Relaxed structures from a DFT study of the N vacancy at the threading screw (c-type) dislocation in AlN (P63mc)

They can include metastable forms and reference structures, such as a clean host or a free molecule. Learned potentials proposed many of the starting structures, and made any amorphous part.

The defect in the dipole's cell (Al336N335, charge -3), relaxed in r2SCAN:
671
Lattice="17.0646 -18.8737 2.4891 20.2065 18.8737 -2.4891 0 0 9.9566" pbc="T T T"
N 26.634 11.651 -1.404
N 17.379 11.685 -1.314
N 15.853 14.337 -1.284
N 20.463 11.689 -1.186
N 23.555 11.677 -1.215
N 18.926 14.405 -1.063
Al 14.227 9.914 -1.025
N 22.021 14.394 -1.012
Al 26.669 9.856 -0.865
Al 15.796 7.235 -0.838
Al 25.116 7.164 -0.75
Al 17.35 9.893 -0.76
Al 15.797 12.554 -0.805
Al 18.893 7.189 -0.658
Al 23.564 9.872 -0.681
Al 25.126 12.564 -0.651
N 20.491 17.102 -0.745
Al 17.329 4.501 -0.589
Al 22.004 7.177 -0.628
Al 20.454 9.882 -0.645
Al 18.906 12.585 -0.598
Al 20.44 4.487 -0.492
Al 23.566 4.472 -0.544
Al 22.018 12.575 -0.548
Al 17.354 15.272 -0.47
Al 20.473 15.271 -0.348
N 34.441 1.821 -0.196
N 4.933 4.511 -0.07
Al 1.845 0.877 0.139
N 31.31 1.863 0.084
N 7.995 4.635 0.149
Al 26.64 -0.94 0.161
Al 4.946 0.874 0.153
Al 36.009 0.879 0.19
N 9.364 2.12 0.191
N 32.86 4.512 0.248
Al 8.009 0.943 0.326
Al 32.853 0.915 0.332
N 9.598 7.243 0.406
Al 25.062 -3.587 0.479
Al 6.484 3.598 0.528
N 11.157 9.926 0.538
Al 29.803 -1.387 0.622
Al 11.023 1.231 0.561
N 11.162 4.554 0.585
N 29.806 -4.471 0.651
N 29.73 4.472 0.699
N 12.715 7.239 0.748
Al 12.625 -3.543 0.759
Al 7.991 6.369 0.826
Al 26.606 -6.298 0.869
Al 28.111 -3.663 0.851
N 12.806 1.913 0.939
Al 31.343 3.514 0.944
Al 9.496 3.765 0.93
N 28.19 7.161 0.883
N 14.261 9.931 0.877
N 26.63 9.847 1.035
N 7.955 -4.522 1.075
N 14.263 4.55 1.055
N 26.625 4.458 1.111
N 15.813 7.225 1.062
N 25.083 7.162 1.147
N 17.362 9.913 1.139
N 15.811 12.624 1.092
Al 11.117 -6.292 1.16
N 31.607 -1.938 1.178
N 28.205 1.709 1.213
Al 11.125 6.334 1.161
N 18.896 7.187 1.243
N 23.544 9.88 1.22
Al 9.57 -9.009 1.323
Al 29.736 -6.251 1.262
N 17.332 4.479 1.311
Al 29.783 6.252 1.291
N 21.992 7.175 1.274
Al 12.674 9.026 1.311
N 20.452 9.892 1.256
N 18.913 12.609 1.301
N 25.095 12.579 1.251
N 4.905 -4.492 1.383
N 20.431 4.47 1.41
N 23.536 4.459 1.359
N 22.005 12.593 1.352
N 17.363 15.312 1.424
N 15.738 1.744 1.505
N 25.063 1.753 1.525
Al 12.665 3.638 1.496
Al 14.226 6.34 1.548
Al 28.222 8.954 1.472
Al 14.217 11.72 1.479
Al 8.01 -6.323 1.559
Al 9.519 -3.637 1.557
N 6.411 -1.776 1.59
N 9.395 -1.791 1.564
N 18.855 1.766 1.625
N 21.968 1.762 1.638
Al 28.216 3.569 1.554
Al 26.664 6.265 1.633
Al 15.78 9.019 1.617
N 20.465 15.298 1.551
Al 31.343 -3.641 1.662
N 3.373 -1.776 1.72
N 34.466 -1.751 1.697
Al 25.106 8.958 1.723
Al 26.656 11.626 1.681
Al 17.322 6.297 1.793
Al 23.55 6.274 1.849
Al 18.888 8.991 1.8
Al 22 8.978 1.838
Al 17.337 11.703 1.765
Al 15.761 14.413 1.777
N 17.276 -0.935 1.933
N 20.399 -0.927 1.936
Al 15.746 3.595 1.863
Al 25.105 3.582 1.932
Al 20.435 6.286 1.897
Al 20.451 11.684 1.89
Al 23.563 11.67 1.862
Al 6.478 -3.614 1.95
N 14.062 -1.014 2.016
N 26.58 -0.986 2.036
N 23.506 -0.938 1.962
N 1.832 0.919 2.041
Al 18.863 3.595 2.039
Al 18.894 14.386 2.014
Al 3.378 -3.609 2.116
N 4.943 0.924 2.063
Al 14.099 0.909 2.095
N 35.986 0.926 2.087
Al 21.982 3.589 2.059
Al 22.019 14.372 2.065
N 18.85 -3.616 2.22
N 21.963 -3.617 2.239
Al 10.594 -0.487 2.233
Al 29.339 0.729 2.216
Al 26.543 0.853 2.189
N 8.039 0.953 2.205
N 15.734 -3.636 2.335
Al 32.824 -0.955 2.322
Al 7.865 -0.892 2.312
Al 17.277 0.906 2.28
Al 20.403 0.906 2.325
Al 23.514 0.899 2.31
N 32.799 0.95 2.255
Al 20.468 17.065 2.327
N 18.89 -14.38 2.367
N 20.414 -6.297 2.419
N 25.073 -3.633 2.376
N 29.574 -0.992 2.374
Al 1.834 -0.916 2.428
Al 4.917 -0.922 2.405
Al 35.999 -0.912 2.433
N 6.491 3.627 2.434
N 15.773 -14.377 2.461
N 17.325 -11.694 2.532
N 20.432 -11.679 2.503
N 18.87 -8.994 2.519
N 17.308 -6.309 2.469
N 23.527 -6.3 2.516
N 23.522 -11.63 2.623
N 15.766 -9.014 2.631
N 21.972 -8.973 2.552
Al 18.837 -1.782 2.618
Al 21.951 -1.784 2.635
N 14.212 -11.69 2.71
N 25.093 -8.975 2.731
N 14.201 -6.359 2.665
N 12.619 -3.716 2.662
N 28.177 -3.682 2.719
Al 15.705 -1.778 2.659
Al 25.048 -1.793 2.725
N 11.143 1.176 2.744
Al 3.392 1.777 2.724
N 8.028 6.36 2.725
N 26.64 -6.309 2.765
Al 6.498 1.786 2.834
Al 34.415 1.757 2.84
N 9.567 3.741 2.811
Al 17.343 -15.3 2.915
Al 20.448 -15.3 2.895
N 12.644 -9.022 2.885
Al 17.302 -4.482 2.931
Al 20.404 -4.476 2.882
N 31.294 3.634 2.856
N 11.082 -11.702 3.011
Al 23.51 -4.479 2.967
Al 28.127 -1.84 3.028
Al 4.926 4.484 3.005
Al 14.236 -15.297 3.084
Al 18.887 -12.602 3.056
Al 21.981 -12.584 3.104
Al 17.332 -9.904 3.15
Al 20.424 -9.886 3.113
Al 18.868 -7.185 3.057
Al 21.962 -7.17 3.085
N 11.083 -6.35 3.058
Al 14.217 -4.546 3.135
N 11.163 6.334 3.063
Al 15.785 -12.604 3.159
Al 23.513 -9.855 3.227
N 9.531 -9.02 3.222
Al 15.778 -7.212 3.179
N 29.781 -6.238 3.167
Al 26.604 -4.494 3.229
Al 12.672 -1.973 3.214
Al 9.59 1.921 3.225
N 29.736 6.264 3.194
N 12.712 9.014 3.212
Al 14.232 -9.905 3.332
Al 25.065 -7.176 3.262
Al 32.896 4.502 3.292
Al 7.983 4.556 3.258
Al 12.681 -12.597 3.403
N 9.433 -3.81 3.426
Al 31.365 1.901 3.448
N 12.702 3.595 3.394
N 28.08 3.66 3.443
N 14.257 6.311 3.442
N 28.189 8.956 3.372
N 14.263 11.713 3.376
Al 26.635 -9.846 3.473
Al 12.675 -7.226 3.463
N 7.948 -6.369 3.458
N 26.61 6.294 3.536
Al 9.57 7.226 3.479
N 15.808 9.006 3.515
Al 11.122 -9.918 3.63
Al 28.185 -7.149 3.573
N 31.314 -3.486 3.568
N 25.079 8.968 3.624
Al 11.125 9.927 3.617
N 26.633 11.64 3.58
Al 11.105 -4.562 3.65
N 10.981 -1.347 3.735
Al 11.113 4.544 3.676
N 17.344 6.28 3.693
N 18.902 8.986 3.7
N 21.995 8.978 3.74
N 17.364 11.706 3.661
N 15.825 14.429 3.666
Al 9.566 -7.23 3.838
Al 29.7 -4.443 3.752
N 15.787 3.566 3.756
N 25.061 3.56 3.841
Al 29.745 4.466 3.764
N 20.438 6.274 3.798
N 23.529 6.265 3.751
Al 12.671 7.225 3.835
N 20.459 11.693 3.793
N 23.553 11.685 3.763
N 6.436 -3.586 3.858
N 29.616 1.274 3.883
N 18.876 3.574 3.938
N 18.92 14.409 3.918
N 3.353 -3.582 4.017
N 14.154 0.838 4.003
N 21.969 3.568 3.959
Al 28.217 7.17 3.955
Al 14.226 9.92 3.955
N 22.027 14.399 3.967
Al 9.328 -2.075 4.143
N 26.53 0.843 4.051
Al 12.47 1.777 4.096
Al 14.208 4.514 4.102
Al 15.775 7.213 4.137
Al 26.664 9.852 4.118
Al 15.785 12.609 4.149
Al 7.97 -4.627 4.194
N 7.91 -0.862 4.154
N 32.802 -0.871 4.238
N 17.299 0.874 4.175
N 20.405 0.878 4.224
N 23.492 0.868 4.209
Al 26.616 4.542 4.219
Al 25.093 7.188 4.23
Al 17.337 9.901 4.212
N 20.499 17.104 4.227
N 1.819 -0.886 4.328
N 4.907 -0.89 4.308
N 35.978 -0.877 4.325
Al 27.959 1.975 4.268
Al 18.879 7.191 4.318
Al 20.447 9.886 4.332
Al 23.557 9.881 4.298
Al 25.131 12.57 4.326
Al 17.301 4.494 4.385
Al 23.532 4.485 4.437
Al 21.991 7.184 4.351
Al 18.902 12.589 4.379
Al 22.017 12.579 4.43
Al 4.923 -4.512 4.46
N 15.81 -1.844 4.549
N 18.874 -1.817 4.515
N 21.967 -1.817 4.532
Al 31.167 -1.754 4.479
Al 15.683 1.793 4.545
Al 20.42 4.492 4.485
Al 17.356 15.289 4.507
N 25.075 -1.828 4.614
N 3.4 1.805 4.623
Al 25.052 1.787 4.647
Al 20.478 15.274 4.627
Al 34.381 -1.798 4.72
N 6.534 1.814 4.734
Al 18.838 1.803 4.698
Al 21.956 1.799 4.721
N 34.456 1.817 4.738
N 17.332 -15.268 4.815
N 20.445 -15.266 4.796
N 17.317 -4.519 4.83
N 20.42 -4.503 4.782
Al 3.376 -1.818 4.81
Al 6.477 -1.821 4.75
N 23.537 -4.504 4.867
N 28.222 -1.884 4.862
N 4.945 4.501 4.908
N 14.212 -15.269 4.98
N 18.885 -12.585 4.957
N 21.992 -12.568 5.006
N 17.329 -9.909 5.05
N 20.432 -9.886 5.014
N 18.873 -7.202 4.957
N 21.98 -7.184 4.986
N 14.266 -4.653 5.028
N 12.947 -2.145 5.03
Al 17.325 -0.887 5.008
Al 20.414 -0.888 5.014
Al 23.519 -0.894 5.042
N 15.77 -12.589 5.059
N 23.538 -9.859 5.126
N 15.783 -7.25 5.078
N 26.667 -4.514 5.122
Al 14.294 -0.954 5.135
Al 26.675 -0.945 5.124
Al 1.846 0.879 5.117
Al 4.961 0.874 5.133
N 9.681 1.872 5.121
N 8.039 4.554 5.145
Al 17.343 -17.098 5.227
N 14.212 -9.905 5.231
N 25.099 -7.186 5.16
Al 36.013 0.881 5.158
N 32.898 4.569 5.19
N 12.655 -12.569 5.297
Al 18.864 -3.58 5.3
Al 21.968 -3.58 5.317
Al 8.113 0.879 5.287
N 31.501 1.994 5.297
Al 18.893 -14.402 5.444
N 26.669 -9.852 5.373
N 12.649 -7.247 5.365
Al 15.766 -3.601 5.406
Al 32.958 0.918 5.363
N 9.604 7.228 5.378
Al 15.786 -14.407 5.538
N 11.089 -9.921 5.531
N 28.237 -7.163 5.473
Al 17.324 -6.291 5.544
Al 20.418 -6.275 5.498
N 11.109 -4.573 5.532
Al 25.08 -3.58 5.459
Al 11.244 -1.475 5.544
Al 6.492 3.579 5.522
N 11.156 9.916 5.517
Al 17.338 -11.706 5.61
Al 20.431 -11.689 5.58
Al 18.877 -8.989 5.596
Al 21.969 -8.968 5.633
Al 23.522 -6.273 5.596
N 11.179 4.553 5.566
Al 23.515 -11.653 5.708
Al 15.791 -9.016 5.712
N 9.535 -7.235 5.74
N 29.823 -4.453 5.653
N 29.722 4.476 5.664
N 12.711 7.23 5.734
Al 14.237 -11.697 5.785
Al 25.076 -8.966 5.81
Al 14.256 -6.367 5.763
Al 26.628 -6.27 5.842
Al 12.788 -3.795 5.801
Al 28.187 -3.52 5.816
Al 29.802 1.293 5.837
Al 9.572 3.607 5.847
Al 8.016 6.322 5.799
N 28.185 7.178 5.856
N 14.263 9.918 5.855
Al 12.676 -9.02 5.966
N 9.456 -1.989 5.981
N 12.729 1.837 6.046
Al 31.417 3.707 5.973
N 14.288 4.537 5.986
N 15.816 7.22 6.034
N 26.639 9.87 6.017
Al 11.122 -11.71 6.095
Al 11.131 -6.33 6.144
N 7.955 -4.586 6.075
N 28.017 1.876 6.094
N 26.612 4.509 6.125
N 25.079 7.182 6.131
N 17.37 9.898 6.112
N 15.842 12.581 6.05
Al 11.12 6.321 6.157
N 18.901 7.186 6.219
N 20.457 9.891 6.234
N 23.546 9.888 6.199
N 25.106 12.592 6.226
Al 9.572 -9.018 6.3
Al 29.737 -6.231 6.253
N 17.339 4.486 6.289
N 23.532 4.463 6.338
Al 29.776 6.27 6.262
N 21.993 7.177 6.252
Al 12.675 9.019 6.29
N 18.924 12.6 6.281
N 22.015 12.595 6.33
N 4.919 -4.481 6.361
N 31.356 -1.636 6.409
N 15.782 1.779 6.449
Al 12.696 3.66 6.425
N 20.434 4.471 6.388
Al 14.229 11.706 6.446
N 17.396 15.307 6.417
Al 9.558 -3.702 6.516
N 25.074 1.743 6.544
Al 14.234 6.326 6.511
Al 28.227 8.97 6.451
N 20.491 15.296 6.527
Al 8.013 -6.358 6.568
Al 31.312 -3.534 6.62
N 6.556 -1.761 6.648
N 34.471 -1.752 6.619
N 18.867 1.771 6.601
N 21.972 1.764 6.623
Al 28.193 3.622 6.597
Al 26.659 6.301 6.631
Al 15.785 9.011 6.591
N 3.407 -1.775 6.708
Al 25.111 8.977 6.705
Al 17.356 11.676 6.741
Al 26.679 11.663 6.657
Al 11.359 0.96 6.837
Al 15.759 3.609 6.844
Al 17.327 6.3 6.77
Al 23.551 6.278 6.829
Al 18.895 8.985 6.778
Al 22.005 8.98 6.816
Al 23.575 11.678 6.84
Al 15.831 14.319 6.77
Al 6.514 -3.62 6.946
N 17.332 -0.934 6.913
N 20.412 -0.927 6.916
N 23.492 -0.94 6.939
Al 25.103 3.583 6.914
Al 20.439 6.286 6.876
Al 20.463 11.68 6.869
N 26.549 -0.979 7.003
N 14.319 -0.948 6.989
N 1.848 0.919 7.017
N 4.965 0.923 7.027
Al 18.869 3.598 7.015
Al 21.985 3.59 7.041
Al 18.927 14.374 6.992
Al 22.042 14.372 7.042
N 17.351 -17.068 7.127
Al 3.392 -3.607 7.101
Al 14.255 0.887 7.083
N 36.015 0.932 7.061
N 18.862 -3.618 7.202
N 21.964 -3.62 7.218
N 11.435 -0.759 7.152
N 8.14 0.93 7.194
Al 26.673 0.887 7.158
N 32.961 0.97 7.224
N 18.895 -14.382 7.345
N 15.757 -3.632 7.313
Al 8.288 -1.019 7.3
Al 32.98 -0.862 7.324
Al 17.302 0.908 7.254
Al 20.413 0.906 7.304
Al 23.531 0.896 7.292
Al 20.534 17.062 7.31
N 15.779 -14.378 7.439
N 17.314 -6.312 7.446
N 20.418 -6.302 7.399
N 25.068 -3.636 7.358
Al 1.859 -0.916 7.404
Al 4.999 -0.922 7.374
Al 36.019 -0.908 7.404
N 6.501 3.613 7.42
N 17.329 -11.693 7.511
N 20.438 -11.685 7.482
N 18.873 -8.997 7.497
N 21.977 -8.983 7.532
N 23.527 -6.306 7.495
N 23.538 -11.659 7.603
N 15.77 -9.005 7.612
Al 18.861 -1.783 7.603
Al 21.951 -1.787 7.616
N 14.223 -11.67 7.684
N 25.092 -8.989 7.708
N 14.211 -6.334 7.663
N 26.635 -6.336 7.736
N 12.665 -3.679 7.65
N 28.161 -3.726 7.707
Al 15.784 -1.786 7.682
Al 25.03 -1.788 7.686
Al 30.1 -0.842 7.675
N 29.886 1 7.716
Al 3.41 1.771 7.7
N 9.572 3.764 7.726
N 8.027 6.374 7.692
Al 6.532 1.748 7.779
N 31.348 3.686 7.834
Al 17.347 -15.301 7.894
Al 20.453 -15.302 7.874
N 12.645 -9.007 7.866
Al 17.311 -4.488 7.905
Al 20.408 -4.481 7.861
Al 23.506 -4.484 7.944
Al 12.691 -1.794 7.892
Al 34.484 1.785 7.862
Al 18.89 -12.602 8.035
N 11.088 -11.693 7.997
Al 18.87 -7.188 8.035
N 11.09 -6.305 8.043
Al 28.034 -1.887 7.969
Al 4.933 4.476 7.986
Al 14.242 -15.291 8.052
Al 15.789 -12.599 8.135
Al 21.987 -12.594 8.085
Al 17.333 -9.901 8.13
Al 20.426 -9.891 8.092
Al 21.963 -7.179 8.063
N 11.16 6.335 8.055
Al 23.518 -9.874 8.204
N 9.535 -8.999 8.201
Al 15.783 -7.202 8.165
Al 25.061 -7.192 8.236
N 29.783 -6.26 8.153
Al 14.226 -4.509 8.153
Al 26.589 -4.528 8.186
Al 31.423 1.843 8.189
Al 7.992 4.576 8.206
N 29.742 6.261 8.162
N 12.711 9.016 8.189
Al 14.235 -9.889 8.312
Al 9.488 2.024 8.311
N 12.823 3.773 8.304
Al 32.925 4.509 8.312
N 14.266 11.701 8.348
Al 12.705 -12.561 8.387
Al 26.634 -9.86 8.449
Al 12.673 -7.202 8.443
N 9.529 -3.608 8.367
N 14.291 6.356 8.412
N 28.192 8.952 8.351
N 7.981 -6.31 8.459
N 31.433 -3.638 8.489
N 11.221 1.509 8.549
N 28.224 3.517 8.49
N 26.646 6.25 8.527
Al 9.569 7.225 8.461
N 15.819 9.017 8.493
Al 11.123 -9.902 8.61
Al 28.183 -7.16 8.551
Al 11.114 -4.472 8.63
Al 11.138 4.52 8.637
N 25.091 8.956 8.603
Al 11.122 9.92 8.594
Al 29.741 -4.456 8.706
N 17.357 6.287 8.674
N 23.543 6.255 8.728
N 18.911 8.98 8.68
N 22.001 8.972 8.718
Al 9.581 -7.201 8.825
N 6.471 -3.569 8.836
N 25.098 3.545 8.807
N 15.811 3.585 8.754
Al 29.82 4.472 8.759
N 20.449 6.27 8.777
Al 12.678 7.228 8.804
N 14.284 0.873 8.944
N 18.895 3.573 8.916
N 21.993 3.564 8.94
Al 28.232 7.162 8.941
N 3.379 -3.58 8.999
Al 8.084 -4.492 9.136
N 26.74 0.84 9.061
Al 12.872 2.058 9.071
Al 14.27 4.6 9.112
N 8.208 -0.835 9.236
N 33.131 -0.811 9.184
N 17.333 0.875 9.155
N 20.432 0.877 9.204
N 23.556 0.866 9.187
Al 28.451 1.698 9.161
Al 26.693 4.455 9.181
Al 31.73 -1.956 9.337
N 1.871 -0.884 9.302
N 4.987 -0.878 9.264
N 36.077 -0.875 9.301
Al 4.959 -4.5 9.438
N 18.842 -1.811 9.504
N 21.963 -1.814 9.516
Al 6.612 -1.798 9.648
N 15.697 -1.816 9.586
N 25.077 -1.83 9.586
N 3.391 1.805 9.601
Al 15.754 1.797 9.56
Al 25.167 1.774 9.576
N 6.475 1.83 9.681
Al 18.867 1.801 9.679
Al 21.997 1.793 9.693
N 17.342 -15.266 9.794
N 20.452 -15.269 9.774
N 17.287 -4.506 9.808
N 20.407 -4.499 9.761
N 23.523 -4.505 9.844
N 12.486 -1.896 9.758
Al 3.438 -1.81 9.771
Al 34.54 -1.803 9.761
Al 10.012 -1.252 9.803
N 18.885 -12.582 9.935
N 18.861 -7.195 9.937
N 28.143 -1.977 9.915
N 14.233 -15.253 9.954
N 15.775 -12.577 10.035
N 21.993 -12.573 9.985
N 17.321 -9.894 10.029
N 20.428 -9.884 9.993
N 21.971 -7.184 9.963
N 14.163 -4.531 10.045
Al 17.271 -0.883 9.995
Al 20.401 -0.887 9.994
Al 23.521 -0.892 10.019
N 23.531 -9.86 10.102
N 15.754 -7.209 10.062
N 25.085 -7.2 10.137
N 26.62 -4.559 10.086
Al 14.048 -0.941 10.055
Al 17.364 -17.097 10.208
N 14.208 -9.89 10.21
N 12.67 -12.563 10.285
N 12.628 -7.219 10.34
Al 18.846 -3.577 10.278
Al 21.957 -3.579 10.296
Al 18.9 -14.4 10.423
N 26.664 -9.855 10.351
Al 15.734 -3.584 10.397
Al 15.799 -14.393 10.515
N 11.089 -9.911 10.508
N 28.225 -7.171 10.455
Al 17.312 -6.279 10.527
Al 20.41 -6.272 10.477
N 11.024 -4.515 10.538
Al 17.339 -11.695 10.589
Al 20.432 -11.689 10.559
Al 18.873 -8.983 10.575
Al 21.965 -8.967 10.61
Al 23.514 -6.275 10.573
Al 23.513 -11.651 10.681
Al 15.78 -8.992 10.69
N 9.531 -7.223 10.723
Al 14.211 -6.299 10.731
Al 14.244 -11.684 10.769
Al 25.069 -8.973 10.788
Al 12.671 -9 10.942
Al 11.127 -11.703 11.068
N 17.348 -17.066 12.108
